Relaxed structures from a DFT study of the aqueous cleavage of the Si-O bond of Si(CH3)3-OH (a cluster model of a low-k organosilicate) by HF2⁻; 3 further explicit waters

They can include metastable forms and fragments. Learned potentials proposed many of the starting structures.

The reactants' complex (3 C, 2 F, 17 H, 4 O and 1 Si atoms, charge -1, singlet), relaxed in B3LYP-D4 in a continuum of water:
27
pbc="F F F"
C -1.94 -2.028 -0.52
Si -1.037 -0.503 -1.106
C -0.043 -0.88 -2.64
C -2.205 0.922 -1.378
O 0.003 0.019 0.105
F 1.913 2.16 2.776
F 3.077 0.191 2.823
O 1.488 2.396 0.053
O -0.668 1.19 2.555
O 2.004 -1.51 1.053
H -2.642 -2.386 -1.292
H -2.517 -1.82 0.397
H -1.232 -2.846 -0.301
H 0.504 0.011 -2.987
H 0.691 -1.68 -2.447
H -0.702 -1.217 -3.458
H -2.762 1.158 -0.457
H -2.937 0.679 -2.166
H -1.658 1.827 -1.689
H 0.728 -0.591 0.41
H 2.522 1.151 2.812
H 0.937 1.588 -0.034
H 1.692 2.419 1.012
H 0.21 1.589 2.728
H -0.543 0.756 1.683
H 2.449 -0.906 1.696
H 2.67 -1.689 0.372

The products' complex (3 C, 2 F, 17 H, 4 O and 1 Si atoms, charge -1, singlet), relaxed in B3LYP-D4 in a continuum of water:
27
pbc="F F F"
C 0.541 1.119 -2.355
Si 1.142 1.21 -0.602
C -0.213 1.554 0.617
C 2.605 2.33 -0.395
O -0.239 -2.482 -0.732
F 1.695 -0.322 -0.238
F -0.958 -2.684 1.762
O -2.97 -1.085 1.616
O -2.604 -1.016 -1.181
O 1.209 -1.411 2.482
H -0.271 0.383 -2.459
H 0.153 2.103 -2.667
H 1.358 0.841 -3.041
H 0.167 1.533 1.65
H -1.024 0.815 0.527
H -0.638 2.554 0.428
H 2.987 2.301 0.639
H 2.314 3.37 -0.621
H 3.423 2.049 -1.079
H 0.507 -1.862 -0.699
H -0.499 -2.601 0.225
H -3.754 -1.57 1.911
H -2.207 -1.728 1.721
H -2.852 -0.975 -0.231
H -1.752 -1.508 -1.159
H 0.376 -1.898 2.236
H 1.504 -1.018 1.646
